FrNa2Li2CuP2 (C2/m)

This crystal was modelled from FrNa2Cu3P2 (R-3m; itself a constructed crystal) by replacing 66.7% of the Cu by Li in an ordered pattern.

The geometry is from HSE06 (VASP, 520 eV cutoff) under symmetry constraints. Values from r2SCAN (VASP) and the machine-learned potential PET-MAD-S 1.6 follow a separate relaxation.

Computing times, on virtual CPUs of a shared Intel Xeon server
Method | k-points | One run
HSE06 (VASP) | 3×3×3 | 5.2 min on 12 CPUs
r2SCAN (VASP) | 6×6×6 | 4.3 min on 12 CPUs
sX-LDA (VASP) | 3×3×3 | 5.4 min on 8 CPUs
PET-MAD-S 1.6 | n/a | under 1 s on 1 CPU
One run is the wall time to compute the 8-atom cell from scratch, at fixed geometry with those k-points, plus any analysis of its bands, orbitals and charges, which differs between methods. Semilocal runs correct the energies, forces and stresses of HSE06 (VASP) for a coarse k-mesh, and a single run's time leaves them out.

The formation energy's elemental references include orthorhombic P. The HSE06 k-mesh is coarse, which can put its gap about 0.05 eV off.

The crystal is monoclinic (C2/m). Its primitive cell in JSON:
{"lattice_angstrom": [[-5.3092, -0.0018, 0.1031], [2.653, -4.5988, -0.1031], [2.5143, 1.6154, 8.2762]], "species": ["Na", "Na", "P", "P", "Li", "Li", "Cu", "Fr"], "fractional": [[0.8456, 0.4305, 0.2762], [0.1544, 0.5695, 0.7238], [0.4863, 0.2264, 0.7128], [0.5137, 0.7736, 0.2872], [0.5, 0.5, 0.5], [0.0, 0.0, 0.5], [0.5, 0.0, 0.5], [0.0, 0.0, 0.0]]}

Property | Method and value
Band gap (eV) | HSE06 gives 1.58, r2SCAN gives 1.27
Formation energy (eV/atom) | HSE06 gives −0.423, r2SCAN gives −0.475, PET-MAD-S 1.6 gives −0.473
Volume per atom (Å³) | HSE06 gives 25.36, r2SCAN gives 25.20, PET-MAD-S 1.6 gives 25.91
Bulk modulus (GPa) | PET-MAD-S 1.6 gives 22

In HSE06 the gap is indirect; the conduction edge is mainly P s, Cu d and Na s.

At 0 K, PET-MAD-S 1.6 finds a vibration that is very soft or unstable.